Relaxed point defects in Sn2Ni21B6 (Fm-3m)

Each is one defect in a periodic cell, named by the atoms that it adds and removes. Nearby atoms may have rearranged, and its site needn't be the most stable one. Unless it was free, the lattice is the bulk crystal's, which may come from another functional.

One interstitial N atom (B6NNi21Sn2, net moment 1 μB), relaxed in r2SCAN with the lattice free:
30
Lattice="5.3707 -5.2646 0 0 -5.2646 -5.2646 0 5.2646 -5.2646" pbc="T T T"
Ni 0.044 -1.766 -8.771
Ni 3.605 -5.25 -8.662
Sn 2.717 -2.618 -7.919
B 0.024 0.014 -7.678
Ni 0.044 -3.47 -7.066
Ni 1.827 -5.25 -7.048
Ni 4.154 -6.451 -6.487
Ni 4.154 -4.049 -6.487
Ni 1.2 -1.219 -6.52
Ni 1.2 1.248 -6.52
Ni 3.605 -8.625 -5.286
Ni 1.827 -7.012 -5.286
Ni 0.092 -5.25 -5.286
B 2.946 -5.25 -5.286
Ni 1.827 -3.488 -5.286
B 0.024 -2.378 -5.286
Ni 3.605 -1.875 -5.286
B 2.217 0.014 -5.286
N 3.66 0.014 -5.286
B 0.024 2.407 -5.286
Ni 4.154 -6.451 -4.086
Ni 4.154 -4.049 -4.086
Ni 1.2 -1.219 -4.053
Ni 1.2 1.248 -4.053
Ni 1.827 -5.25 -3.524
Ni 0.044 -3.47 -3.506
B 0.024 0.014 -2.894
Sn 2.717 -2.618 -2.654
Ni 3.605 -5.25 -1.911
Ni 0.044 -1.766 -1.802
